Relaxed crystal structures

TaNb2Ga2C2 (P-3m1), relaxed in r2SCAN:
{"group": "P-3m1", "cell": {"a": 3.116, "c": 11.913}, "sites": [["Ta", "1a", 0, 0, 0], ["C", "2d", "2/3", "1/3", 0.1098], ["Nb", "2d", "1/3", "2/3", 0.2137], ["Ga", "2c", 0, 0, 0.3969]]}

Nb3Sn2C2 (R-3m), relaxed in r2SCAN:
{"group": "R-3m", "cell": {"a": 3.238, "c": 36.12}, "sites": [["Nb", "3a", 0, 0, 0], ["Nb", "6c", 0, 0, 0.4014], ["C", "6c", 0, 0, 0.2972], ["Sn", "6c", 0, 0, 0.1316]]}

Nb6In3C4 (P63/mmc), relaxed in r2SCAN:
{"group": "P6_3/mmc", "cell": {"a": 3.173, "c": 44.742}, "sites": [["In", "4f", "1/3", "2/3", 0.0297], ["Nb", "4e", 0, 0, 0.0843], ["C", "4f", "1/3", "2/3", 0.61], ["Nb", "4f", "1/3", "2/3", 0.1397], ["C", "4e", 0, 0, 0.1694], ["Nb", "4f", "1/3", "2/3", 0.6956], ["In", "2c", "1/3", "2/3", 0.25]]}

Nb6In3C4 (P-6m2), relaxed in r2SCAN:
{"group": "P-6m2", "cell": {"a": 3.173, "c": 22.499}, "sites": [["In", "1a", 0, 0, 0], ["Nb", "2h", "1/3", "2/3", 0.1081], ["C", "2i", "2/3", "1/3", 0.1603], ["Nb", "2g", 0, 0, 0.2194], ["C", "2h", "1/3", "2/3", 0.2784], ["Nb", "2i", "2/3", "1/3", 0.3299], ["In", "2g", 0, 0, 0.4372]]}

Nb3In2C2 (P-3m1), relaxed in r2SCAN:
{"group": "P-3m1", "cell": {"a": 3.191, "c": 12.581}, "sites": [["Nb", "1a", 0, 0, 0], ["C", "2d", "2/3", "1/3", 0.1058], ["Nb", "2d", "1/3", "2/3", 0.1968], ["In", "2c", 0, 0, 0.3878]]}
